Relaxed structures from a DFT study of these cases:
- dicarbonyl(methylcyclopentadienyl)(nitrosyl)molybdenum adsorbed on Cu2O(100) with 5.6 bridging OH per nm² (a model of copper's native oxide)
- the reaction O-H* + Mo(MeCp)(CO)2(NO) → O-Mo(CO)2(NO)* + MeCpH (Mo(MeCp)(CO)2(NO) = dicarbonyl(methylcyclopentadienyl)(nitrosyl)molybdenum) on Cu2O(100) with 5.6 bridging OH per nm² (a model of copper's native oxide)
- the reaction Mo(MeCp)(CO)2(NO) → Mo(MeCp)(CO)(NO)* + CO (Mo(MeCp)(CO)2(NO) = dicarbonyl(methylcyclopentadienyl)(nitrosyl)molybdenum) on Cu2O(100) with 5.6 bridging OH per nm² (a model of copper's native oxide)
- the reaction Mo(MeCp)(CO)2(NO) → C8H6MoNO3* + H* (by C-H scission; Mo(MeCp)(CO)2(NO) = dicarbonyl(methylcyclopentadienyl)(nitrosyl)molybdenum) on Cu2O(100) with 5.6 bridging OH per nm² (a model of copper's native oxide)
- the reaction Mo(MeCp)(CO)2(NO) → Mo(CO)2(NO)* + MeCp* (Mo(MeCp)(CO)2(NO) = dicarbonyl(methylcyclopentadienyl)(nitrosyl)molybdenum) on Cu2O(100) with 5.6 bridging OH per nm² (a model of copper's native oxide)

They can include metastable forms and reference structures, such as a clean host or a free molecule. Learned potentials proposed many of the starting structures, and made any amorphous part.

A slab (Cu64H16O40), relaxed in r2SCAN+rVV10 with the first 56 atoms held:
120
Lattice="11.9648 0 0 0 11.9648 0 0 0 32.5" pbc="T T F"
H 2.984 0.804 6.008
H 8.967 0.816 6.012
H 5.975 3.802 6.002
H 11.955 3.81 6.005
H 2.991 6.791 6.003
H 8.97 6.787 6
H -0.001 9.783 6.015
H 5.982 9.79 6.003
O 5.976 2.989 6.521
O 11.957 2.994 6.521
O 2.989 5.976 6.522
O 8.971 5.975 6.521
O 5.98 8.975 6.521
O 11.962 8.967 6.53
O 2.984 11.954 6.526
O 8.966 11.963 6.525
Cu 1.565 0.014 7.71
Cu 4.402 0.014 7.711
Cu 7.549 0.019 7.712
Cu 10.384 0.017 7.71
Cu 1.411 3.013 7.706
Cu 4.558 3.011 7.706
Cu 7.394 3.013 7.707
Cu 10.54 3.014 7.707
Cu 1.57 6.001 7.706
Cu 4.406 5.999 7.708
Cu 7.552 5.999 7.706
Cu 10.388 6.001 7.708
Cu 1.416 8.988 7.714
Cu 4.563 8.997 7.706
Cu 7.397 8.995 7.708
Cu 10.542 8.988 7.713
O 5.975 0.001 8.656
O 2.984 2.988 8.651
O 8.967 2.99 8.653
O 5.98 5.982 8.652
O 11.962 5.983 8.652
O 2.992 8.972 8.655
O 8.968 8.971 8.656
O 11.957 11.963 8.655
Cu 2.983 1.487 9.714
Cu 5.978 1.505 9.71
Cu 8.969 1.488 9.714
Cu 11.958 1.503 9.708
Cu 2.985 4.491 9.708
Cu 5.98 4.481 9.716
Cu 8.97 4.493 9.71
Cu 11.96 4.482 9.714
Cu 2.989 7.469 9.715
Cu 5.978 7.486 9.708
Cu 8.969 7.469 9.718
Cu 11.961 7.485 9.71
Cu 2.986 10.476 9.71
Cu 5.977 10.464 9.718
Cu 8.969 10.476 9.71
Cu 11.958 10.46 9.715
O 5.974 2.99 10.79
O 11.957 2.99 10.789
O 2.996 5.977 10.787
O 8.971 5.978 10.794
O 5.969 8.971 10.789
O 11.96 8.97 10.793
O 2.991 11.962 10.789
O 8.973 11.962 10.792
Cu 1.482 2.987 11.866
Cu 4.483 2.985 11.865
Cu 7.462 2.986 11.867
Cu 10.462 2.985 11.86
Cu 1.509 5.976 11.866
Cu 4.484 5.975 11.868
Cu 7.483 5.975 11.872
Cu 10.472 5.98 11.855
Cu 1.484 8.968 11.872
Cu 4.481 8.967 11.868
Cu 7.458 8.968 11.865
Cu 10.462 8.966 11.862
Cu 1.506 11.955 11.87
Cu 4.482 11.96 11.866
Cu 7.486 11.959 11.87
Cu 10.473 11.957 11.857
O 2.983 2.983 12.924
O 8.963 2.983 12.929
O 0.006 5.983 12.921
O 5.985 5.976 12.933
O 2.984 8.967 12.931
O 8.959 8.967 12.926
O 0.004 11.951 12.927
O 5.985 11.959 12.928
Cu 2.986 1.418 13.878
Cu 9.002 1.408 13.873
Cu 5.993 1.566 13.875
Cu 11.952 1.563 13.869
Cu 5.993 4.404 13.878
Cu 11.956 4.41 13.868
Cu 2.977 4.548 13.877
Cu 9.002 4.561 13.871
Cu 2.98 7.398 13.88
Cu 9.003 7.393 13.873
Cu 5.983 7.549 13.877
Cu 11.957 7.551 13.876
Cu 5.984 10.388 13.875
Cu 11.956 10.382 13.879
Cu 2.989 10.535 13.881
Cu 8.999 10.541 13.873
O 0.009 2.987 15.045
O 2.91 5.972 15.045
O 2.925 11.96 15.048
O 5.963 2.984 15.06
O 9.019 5.977 15.066
O 0.016 8.965 15.064
O 5.948 8.969 15.058
O 9.013 11.956 15.068
H 9.865 5.976 15.532
H 9.856 11.955 15.539
H 6.767 2.983 15.594
H 11.168 2.986 15.575
H 3.677 5.971 15.631
H 6.748 8.969 15.597
H 11.175 8.964 15.593
H 3.696 11.962 15.628

A slab (C8Cu64H23MoNO43), relaxed in r2SCAN+rVV10 with the first 56 atoms held:
140
Lattice="11.9648 0 0 0 11.9648 0 0 0 32.5" pbc="T T F"
H 2.984 0.804 6.008
H 8.967 0.816 6.012
H 5.975 3.802 6.002
H 11.955 3.81 6.005
H 2.991 6.791 6.003
H 8.97 6.787 6
H -0.001 9.783 6.015
H 5.982 9.79 6.003
O 5.976 2.989 6.521
O 11.957 2.994 6.521
O 2.989 5.976 6.522
O 8.971 5.975 6.521
O 5.98 8.975 6.521
O 11.962 8.967 6.53
O 2.984 11.954 6.526
O 8.966 11.963 6.525
Cu 1.565 0.014 7.71
Cu 4.402 0.014 7.711
Cu 7.549 0.019 7.712
Cu 10.384 0.017 7.71
Cu 1.411 3.013 7.706
Cu 4.558 3.011 7.706
Cu 7.394 3.013 7.707
Cu 10.54 3.014 7.707
Cu 1.57 6.001 7.706
Cu 4.406 5.999 7.708
Cu 7.552 5.999 7.706
Cu 10.388 6.001 7.708
Cu 1.416 8.988 7.714
Cu 4.563 8.997 7.706
Cu 7.397 8.995 7.708
Cu 10.542 8.988 7.713
O 5.975 0.001 8.656
O 2.984 2.988 8.651
O 8.967 2.99 8.653
O 5.98 5.982 8.652
O 11.962 5.983 8.652
O 2.992 8.972 8.655
O 8.968 8.971 8.656
O 11.957 11.963 8.655
Cu 2.983 1.487 9.714
Cu 5.978 1.505 9.71
Cu 8.969 1.488 9.714
Cu 11.958 1.503 9.708
Cu 2.985 4.491 9.708
Cu 5.98 4.481 9.716
Cu 8.97 4.493 9.71
Cu 11.96 4.482 9.714
Cu 2.989 7.469 9.715
Cu 5.978 7.486 9.708
Cu 8.969 7.469 9.718
Cu 11.961 7.485 9.71
Cu 2.986 10.476 9.71
Cu 5.977 10.464 9.718
Cu 8.969 10.476 9.71
Cu 11.958 10.46 9.715
O 5.987 2.993 10.784
O 11.957 2.99 10.782
O 2.868 5.974 10.781
O 8.95 5.98 10.785
O 0.092 8.972 10.798
O 5.923 8.974 10.801
O 2.971 11.955 10.794
O 9.031 11.963 10.794
Cu 7.525 0.007 11.849
Cu 1.54 2.958 11.784
Cu 4.462 2.977 11.806
Cu 10.418 3.006 11.799
Cu 1.315 5.875 11.806
Cu 7.426 6.053 11.805
Cu 7.462 9.021 11.821
Cu 10.532 8.992 11.828
Cu 1.5 0.023 11.911
Cu 10.516 0.059 11.894
Cu 7.476 3.03 11.858
Cu 10.395 5.919 11.914
Cu 4.359 6.054 11.857
Cu 1.563 8.934 11.921
Cu 4.452 8.939 11.927
Cu 4.485 11.945 11.851
O 5.911 6.18 12.837
O 9 9.023 12.846
O 6.012 0.006 12.891
O 3 2.975 12.894
O 8.963 3.091 12.933
O 0.023 0.111 13.01
O 11.851 5.849 12.998
O 3.008 8.797 13.067
Cu 2.593 7.004 13.616
Cu 0.046 1.811 13.734
Cu 5.85 4.581 13.732
Cu 3.051 1.365 13.776
Cu 8.956 1.493 13.848
Cu 5.953 1.59 13.819
Cu 3.335 4.697 13.756
Cu 8.763 4.671 13.845
Cu 8.838 7.467 13.814
Cu 11.927 7.497 13.799
Cu 9.036 10.585 13.823
Cu 6.074 7.696 13.862
Cu 6.051 10.432 13.886
Cu 0.007 10.466 13.882
Cu 3.01 10.45 13.871
Cu 1.117 5.194 14.375
H 11.081 3.76 14.503
O 0.032 3.449 14.557
O 5.697 3.105 14.817
O 0.082 8.955 14.932
O 8.96 0.044 15
O 8.649 6.083 15.048
O 3.015 11.928 14.987
O 6.083 9.053 15.12
H 3.825 11.929 15.512
H 9.748 0.094 15.555
H 6.22 3.317 15.612
C 2.634 5.073 15.615
H 9.413 6.14 15.647
H 11.358 8.893 15.606
H 6.923 9.071 15.596
H 4.021 7.837 15.792
H 2.248 7.948 15.806
H 2.529 2.846 15.894
H 7.332 5.384 16.196
C 2.775 3.812 16.318
C 3.117 7.568 16.353
C 3.046 6.093 16.574
O 6.759 4.812 16.74
H 5.927 5.289 16.827
O 10.792 6.849 16.798
N 11.695 6.122 17.074
H 3.16 8.104 17.304
O 11.267 2.464 17.473
C 11.915 3.41 17.472
Mo 1.114 5.026 17.462
C 3.269 4.037 17.621
C 3.424 5.449 17.779
H 3.502 3.283 18.358
H 3.786 5.95 18.666
C 0.832 5.219 19.409
O 0.694 5.362 20.541

A slab (C8Cu64H23MoNO43), relaxed in r2SCAN+rVV10 with the first 56 atoms held:
140
Lattice="11.9648 0 0 0 11.9648 0 0 0 32.5" pbc="T T F"
H 2.984 0.804 6.008
H 8.967 0.816 6.012
H 5.975 3.802 6.002
H 11.955 3.81 6.005
H 2.991 6.791 6.003
H 8.97 6.787 6
H -0.001 9.783 6.015
H 5.982 9.79 6.003
O 5.976 2.989 6.521
O 11.957 2.994 6.521
O 2.989 5.976 6.522
O 8.971 5.975 6.521
O 5.98 8.975 6.521
O 11.962 8.967 6.53
O 2.984 11.954 6.526
O 8.966 11.963 6.525
Cu 1.565 0.014 7.71
Cu 4.402 0.014 7.711
Cu 7.549 0.019 7.712
Cu 10.384 0.017 7.71
Cu 1.411 3.013 7.706
Cu 4.558 3.011 7.706
Cu 7.394 3.013 7.707
Cu 10.54 3.014 7.707
Cu 1.57 6.001 7.706
Cu 4.406 5.999 7.708
Cu 7.552 5.999 7.706
Cu 10.388 6.001 7.708
Cu 1.416 8.988 7.714
Cu 4.563 8.997 7.706
Cu 7.397 8.995 7.708
Cu 10.542 8.988 7.713
O 5.975 0.001 8.656
O 2.984 2.988 8.651
O 8.967 2.99 8.653
O 5.98 5.982 8.652
O 11.962 5.983 8.652
O 2.992 8.972 8.655
O 8.968 8.971 8.656
O 11.957 11.963 8.655
Cu 2.983 1.487 9.714
Cu 5.978 1.505 9.71
Cu 8.969 1.488 9.714
Cu 11.958 1.503 9.708
Cu 2.985 4.491 9.708
Cu 5.98 4.481 9.716
Cu 8.97 4.493 9.71
Cu 11.96 4.482 9.714
Cu 2.989 7.469 9.715
Cu 5.978 7.486 9.708
Cu 8.969 7.469 9.718
Cu 11.961 7.485 9.71
Cu 2.986 10.476 9.71
Cu 5.977 10.464 9.718
Cu 8.969 10.476 9.71
Cu 11.958 10.46 9.715
O 0.022 2.991 10.785
O 5.954 2.99 10.79
O 2.993 5.977 10.792
O 8.973 5.976 10.79
O 0.029 8.97 10.79
O 5.933 8.97 10.792
O 2.982 11.962 10.79
O 8.978 11.963 10.794
Cu 7.458 2.948 11.844
Cu 7.464 5.985 11.841
Cu 10.479 5.978 11.846
Cu 7.446 9.002 11.835
Cu 10.48 9.004 11.831
Cu 1.499 3.003 11.877
Cu 4.474 2.998 11.88
Cu 10.493 2.953 11.85
Cu 1.514 5.986 11.882
Cu 4.483 5.989 11.871
Cu 1.491 8.951 11.903
Cu 4.463 8.954 11.901
Cu 4.47 11.944 11.866
Cu 1.507 11.958 11.882
Cu 7.479 11.951 11.862
Cu 10.477 11.963 11.866
O 0.011 0.006 12.942
O 8.977 2.897 12.882
O 0.005 5.988 12.928
O 5.986 5.998 12.932
O 8.966 9.051 12.871
O 5.974 11.935 12.922
O 2.984 3.012 12.957
O 2.974 8.932 12.985
Cu 5.997 4.403 13.849
Cu 8.936 4.491 13.775
Cu 8.945 7.438 13.751
Cu 3.021 1.427 13.882
Cu 8.98 1.377 13.903
Cu 5.986 1.545 13.863
Cu 0.005 1.581 13.885
Cu 11.961 4.4 13.852
Cu 3.087 4.569 13.924
Cu 3.088 7.374 13.945
Cu 6.079 7.569 13.888
Cu 11.842 7.572 13.855
Cu 6.06 10.38 13.895
Cu 11.883 10.402 13.891
Cu 3.007 10.521 13.9
Cu 8.975 10.598 13.869
O 8.822 5.968 14.862
O 5.96 2.975 15.03
O 2.996 -0.001 15.051
O 11.937 3.003 15.073
O 3.138 5.962 15.137
O 6.139 8.974 15.092
O 11.811 8.975 15.058
O 8.939 11.962 15.129
H 9.51 5.971 15.54
H 6.997 8.996 15.537
H 10.964 8.99 15.527
H 0.801 3.005 15.57
H 6.766 2.981 15.561
H 3.987 5.956 15.6
H 3.802 11.959 15.582
H 9.759 11.951 15.638
H 0.009 6.069 16.093
H 10.24 4.028 16.697
O 9.223 8.862 16.67
O 6.292 5.65 16.969
C 0.291 6.132 17.149
H 1.241 5.599 17.247
N 9.125 7.894 17.348
H 0.476 7.181 17.382
C 7.283 5.925 17.483
C 10.297 4.5 17.67
C 11.22 5.524 18.034
Mo 9.015 6.389 18.337
C 9.564 4.124 18.837
H 8.798 3.366 18.886
C 11.034 5.789 19.424
C 8.039 7.324 19.785
C 10.021 4.914 19.913
H 11.593 6.504 20.008
O 7.512 7.864 20.652
H 9.657 4.875 20.929
